Relaxed structures: R-3c LaAlO3(10-14) on Cmcm La3TaO7(001)

2 cells of LaAlO3(10-14) on 2 of La3TaO7(001), with [20-2-1] along [010]; the film is strained by +4.4% and −0.4% in the plane and −0.4% along its normal. The learned potential PET-MAD placed the film on the substrate, for up to three pairs of terminations. DFT then relaxed up to 6 Å on each side of the interface, with the rest of the substrate held and the rest of the film rigid, and the same atoms of each slab alone.

The interface (28 Al, 58 La, 154 O and 10 Ta atoms), relaxed in r2SCAN+rVV10:
250
Lattice="-4.2081 6.2433 0 -9.2628 -6.2433 0 0 0 50.4" pbc="T T F"
O -7.96 -5.176 6.541
O -8.208 -0.805 6.543
O -1.473 -0.805 6.543
O -5.433 1.067 6.541
O -8.528 2.657 6.509
O -1.793 2.657 6.509
La -8.605 -3.038 6.592
La -9.952 0.588 6.583
La -3.217 0.588 6.583
La -6.077 3.206 6.592
O -6.591 -2.692 8.075
O -11.026 -1.144 8.072
O -4.291 -1.144 8.072
O -4.063 3.551 8.075
Ta -4.654 -3.089 8.341
La -13.363 -0.158 8.277
La -6.628 -0.158 8.277
Ta -2.127 3.154 8.341
O -9.451 -3.385 8.713
O -9.322 1.249 8.708
O -2.587 1.249 8.708
O -6.924 2.858 8.713
La -7.554 -3.319 10.324
O -4.929 -2.681 10.315
O -7.805 -0.982 10.278
La -10.088 -0.487 10.325
La -3.353 -0.487 10.325
O -12.157 0.623 10.283
O -5.421 0.623 10.283
La -5.027 2.925 10.324
O -2.401 3.562 10.315
O -5.278 5.261 10.278
O -9.432 -3.503 11.962
O -9.212 1.186 11.962
O -2.477 1.186 11.962
O -6.905 2.741 11.962
Ta -4.631 -3.122 12.229
La -6.736 0 12.229
La 0 0 12.229
Ta -2.104 3.122 12.229
O -6.566 -2.741 12.496
O -10.994 -1.186 12.496
O -4.259 -1.185 12.496
O -4.039 3.503 12.496
O -8.168 -5.273 14.166
La -8.424 -2.955 14.166
O -8.046 -0.651 14.166
O -1.31 -0.651 14.166
La -10.098 0.456 14.166
La -3.362 0.456 14.166
O -5.641 0.97 14.166
O -8.567 2.717 14.166
O -1.831 2.717 14.166
La -5.897 3.288 14.166
O -6.566 -2.741 15.837
O -10.994 -1.186 15.837
O -4.259 -1.185 15.837
O -4.039 3.503 15.837
Ta -4.631 -3.122 16.104
La -6.736 0 16.104
La 0 0 16.104
Ta -2.104 3.122 16.104
O -9.432 -3.503 16.37
O -9.212 1.186 16.37
O -2.477 1.186 16.37
O -6.905 2.741 16.37
La -7.574 -3.288 18.041
O -4.904 -2.717 18.041
O -7.83 -0.97 18.041
La -10.108 -0.456 18.041
La -3.373 -0.456 18.041
O -12.161 0.651 18.041
O -5.425 0.651 18.041
La -5.047 2.955 18.041
O -2.377 3.527 18.041
O -5.303 5.273 18.041
O -9.241 1.172 19.704
O -2.51 1.176 19.707
La -13.415 -0.009 19.93
La -6.684 -0.001 19.933
O -9.506 -3.538 20.006
O -6.975 2.703 20.014
Ta -8.881 3.085 20.024
Ta -2.148 3.09 20.026
O -6.621 -2.555 20.053
O -4.099 3.683 20.057
O -10.991 -1.23 20.248
O -4.252 -1.234 20.244
O -7.94 -5.304 21.802
O -5.417 0.941 21.81
O -7.829 -0.677 21.959
O -1.096 -0.687 21.952
La -9.978 0.19 21.991
La -3.237 0.21 21.971
O -9.418 2.657 21.965
O -2.683 2.679 21.973
La -7.869 -3.025 22.051
La -5.36 3.215 22.067
O -4.373 -1.277 23.438
O -11.123 -1.279 23.48
O -9.596 -3.704 23.57
O -7.079 2.529 23.589
La -13.221 0.037 23.669
La -6.47 0.015 23.683
Ta -4.669 -3.131 23.854
Ta -2.121 3.082 23.868
O -6.642 -2.49 24.243
O -2.592 1.172 24.342
O -4.115 3.763 24.317
O -9.315 1.173 24.39
O -4.496 -2.874 25.817
O -9.31 -6.096 25.949
O -11.179 -2.98 25.853
O -6.721 0.043 25.992
La -8.791 1.033 26.691
La -2.143 0.963 26.741
La -4.096 4.102 26.711
La -6.705 -2.206 26.779
O -8.765 -3.568 26.936
O -4.191 -0.435 26.937
O -11.197 -0.623 27.003
O -6.54 2.485 27.026
Al -8.101 -5.331 27.102
Al -10.11 -2.21 27.085
Al -3.418 -2.186 27.08
Al -5.541 0.886 27.121
O -8.812 -1.174 27.964
O -4.193 1.936 27.997
O -6.221 4.864 28.033
O -10.859 1.711 28.078
O -11.031 -2.962 28.442
O -4.522 -2.773 28.368
O -9.103 -5.862 28.471
O -6.361 0.183 28.547
Al -5.635 -3.703 29.564
O -6.895 -2.279 29.595
La -11.149 -0.583 29.601
Al -7.74 -0.584 29.573
Al -0.997 -0.569 29.571
O -2.26 0.845 29.61
O -8.651 1.07 29.614
La -6.515 2.532 29.606
Al -3.113 2.532 29.561
O -4.024 4.189 29.599
La -8.986 -3.702 29.67
La -4.345 -0.58 29.668
O -9.082 -1.331 30.79
O -4.452 1.789 30.795
O -4.563 -2.819 30.925
O -10.955 1.635 30.899
O -6.321 4.754 30.893
O -9.211 -5.954 30.962
O -11.248 -3.106 31.031
O -6.631 0 31.067
O -11.285 -0.708 32.246
O -6.654 2.414 32.246
Al -7.967 -5.28 32.254
O -8.858 -3.608 32.257
Al -10.072 -2.158 32.253
La -6.721 -2.17 32.254
Al -3.336 -2.158 32.254
O -4.227 -0.487 32.257
La -8.791 0.974 32.254
Al -5.44 0.963 32.253
La -2.089 0.952 32.254
La -4.159 4.095 32.254
O -9.254 -6.001 33.509
O -4.623 -2.88 33.509
O -8.921 -1.227 33.507
O -4.29 1.895 33.507
O -11.092 -3.004 33.658
O -6.461 0.118 33.658
O -11.003 1.587 33.655
O -6.371 4.708 33.655
La -8.998 -3.715 34.912
Al -5.648 -3.725 34.911
O -6.861 -2.275 34.904
La -11.136 -0.615 34.911
Al -7.751 -0.603 34.911
La -4.367 -0.593 34.912
Al -1.016 -0.603 34.911
O -2.23 0.847 34.904
O -8.643 1.068 34.915
La -6.505 2.507 34.911
Al -3.12 2.518 34.911
O -4.011 4.19 34.915
O -9.129 -5.915 36.165
O -4.497 -2.794 36.165
O -9.038 -1.325 36.166
O -4.407 1.797 36.166
O -11.21 -3.102 36.313
O -6.579 0.02 36.313
O -10.877 1.673 36.315
O -6.245 4.794 36.315
Al -7.959 -5.292 37.569
O -8.85 -3.62 37.573
Al -10.064 -2.17 37.568
La -6.713 -2.182 37.569
Al -3.328 -2.17 37.569
O -11.277 -0.72 37.562
O -4.219 -0.498 37.573
La -2.081 0.94 37.569
La -8.783 0.962 37.57
Al -5.432 0.952 37.568
O -6.646 2.402 37.562
La -4.151 4.084 37.57
O -9.288 -6.053 38.766
O -4.657 -2.932 38.766
O -11.157 -3.052 38.88
O -8.974 -1.274 38.895
O -6.525 0.069 38.88
O -4.342 1.847 38.895
O -11.019 1.557 39.003
O -6.387 4.679 39.003
La -8.974 -3.687 40.186
Al -5.647 -3.734 40.224
O -6.878 -2.301 40.204
Al -7.737 -0.612 40.227
La -4.343 -0.566 40.186
Al -1.016 -0.613 40.224
O -2.246 0.821 40.204
Al -3.106 2.51 40.227
La -11.081 -0.614 40.254
O -8.667 1.04 40.268
La -6.45 2.508 40.254
O -4.036 4.161 40.268
O -9.095 -5.885 41.336
O -4.464 -2.763 41.336
O -11.086 -3.056 41.407
O -6.454 0.066 41.407
O -8.946 -1.324 41.674
O -4.315 1.798 41.674
O -10.909 1.691 41.767
O -6.278 4.813 41.767
Al -8.143 -5.381 42.806
Al -10.234 -2.334 42.833
Al -3.512 -2.259 42.806
Al -5.602 0.788 42.833
La -6.678 -2.162 42.906
O -11.189 -0.676 42.882
La -2.046 0.96 42.906
O -6.557 2.446 42.882
O -8.842 -3.61 43.009
O -4.211 -0.489 43.009
La -8.694 1.013 42.956
La -4.062 4.134 42.956
O -4.777 -3.11 43.858
O -6.858 -0.062 43.909
O -0.145 0.012 43.858
O -2.227 3.06 43.909

The strained slab of R-3c LaAlO3(10-14) alone (28 Al, 28 La and 84 O atoms), relaxed in r2SCAN+rVV10:
140
Lattice="-4.2081 6.2433 0 -9.2628 -6.2433 0 0 0 32" pbc="T T F"
O -4.805 -3.093 7
O -0.173 0.028 7
O -6.853 -0.03 7.052
O -2.222 3.092 7.052
O -8.843 -3.602 7.914
O -4.212 -0.48 7.914
La -8.728 1.031 7.932
La -4.096 4.153 7.932
La -6.705 -2.155 7.993
O -11.207 -0.637 8.018
La -2.073 0.966 7.993
O -6.576 2.484 8.018
Al -8.187 -5.378 8.073
Al -10.232 -2.3 8.098
Al -3.556 -2.256 8.073
Al -5.601 0.822 8.098
O -8.917 -1.259 9.132
O -4.285 1.863 9.132
O -10.959 1.68 9.206
O -6.327 4.801 9.206
O -9.164 -5.894 9.501
O -4.533 -2.772 9.501
O -11.046 -2.981 9.573
O -6.415 0.14 9.573
La -11.107 -0.561 10.643
O -8.675 1.056 10.64
La -6.476 2.561 10.643
O -4.043 4.178 10.64
La -8.977 -3.7 10.722
Al -5.645 -3.704 10.681
O -6.898 -2.28 10.682
Al -7.759 -0.597 10.681
La -4.346 -0.578 10.721
Al -1.014 -0.582 10.681
O -2.266 0.842 10.682
Al -3.127 2.525 10.681
O -9.081 -1.324 11.896
O -4.449 1.798 11.896
O -9.206 -5.95 12.028
O -4.574 -2.829 12.027
O -10.941 1.639 12.001
O -6.309 4.76 12.001
O -11.27 -3.115 12.137
O -6.639 0.006 12.137
Al -7.968 -5.279 13.343
O -8.86 -3.607 13.347
Al -10.073 -2.157 13.342
La -6.722 -2.169 13.343
Al -3.337 -2.157 13.343
O -11.286 -0.707 13.336
O -4.228 -0.485 13.347
La -8.792 0.975 13.344
Al -5.441 0.965 13.342
La -2.091 0.953 13.343
O -6.655 2.415 13.336
La -4.161 4.097 13.344
O -9.255 -6 14.598
O -4.624 -2.879 14.598
O -8.922 -1.226 14.597
O -4.291 1.896 14.597
O -11.094 -3.003 14.747
O -6.462 0.119 14.747
O -11.004 1.588 14.744
O -6.372 4.71 14.744
La -9 -3.713 16.001
Al -5.649 -3.724 16
O -6.862 -2.274 15.994
La -11.138 -0.614 16.001
Al -7.753 -0.602 16.001
La -4.368 -0.592 16.001
Al -1.018 -0.602 16
O -2.231 0.848 15.994
O -8.644 1.069 16.004
La -6.506 2.508 16.001
Al -3.121 2.519 16.001
O -4.013 4.191 16.004
O -9.13 -5.914 17.255
O -4.498 -2.792 17.255
O -9.04 -1.324 17.256
O -4.408 1.798 17.256
O -11.211 -3.101 17.402
O -6.58 0.021 17.402
O -10.878 1.674 17.405
O -6.247 4.795 17.405
Al -7.96 -5.291 18.658
O -8.852 -3.619 18.662
Al -10.065 -2.169 18.658
La -6.714 -2.181 18.659
Al -3.329 -2.169 18.658
O -11.278 -0.719 18.651
O -4.22 -0.497 18.662
La -2.083 0.941 18.659
La -8.784 0.963 18.659
Al -5.434 0.953 18.658
O -6.647 2.403 18.651
La -4.153 4.085 18.659
O -9.29 -6.052 19.856
O -4.658 -2.931 19.856
O -11.158 -3.051 19.969
O -8.975 -1.273 19.985
O -6.527 0.07 19.969
O -4.343 1.849 19.985
O -11.02 1.558 20.093
O -6.389 4.68 20.093
La -8.976 -3.686 21.276
Al -5.648 -3.733 21.314
O -6.879 -2.3 21.294
La -11.082 -0.613 21.344
Al -7.738 -0.611 21.316
La -4.344 -0.565 21.276
Al -1.017 -0.612 21.314
O -2.248 0.822 21.294
La -6.451 2.509 21.344
Al -3.107 2.511 21.316
O -8.668 1.041 21.358
O -4.037 4.162 21.358
O -9.097 -5.883 22.425
O -4.465 -2.762 22.425
O -11.087 -3.055 22.497
O -6.456 0.067 22.497
O -8.948 -1.323 22.763
O -4.316 1.799 22.763
O -10.91 1.692 22.857
O -6.279 4.814 22.857
Al -8.145 -5.38 23.895
Al -10.235 -2.333 23.922
Al -3.513 -2.258 23.895
Al -5.604 0.789 23.922
La -6.679 -2.161 23.995
O -11.19 -0.675 23.972
La -8.695 1.014 24.045
La -2.048 0.961 23.995
O -6.559 2.447 23.972
La -4.064 4.136 24.045
O -8.843 -3.609 24.098
O -4.212 -0.488 24.098
O -4.778 -3.108 24.948
O -0.146 0.013 24.948
O -6.859 -0.061 24.998
O -2.228 3.061 24.998
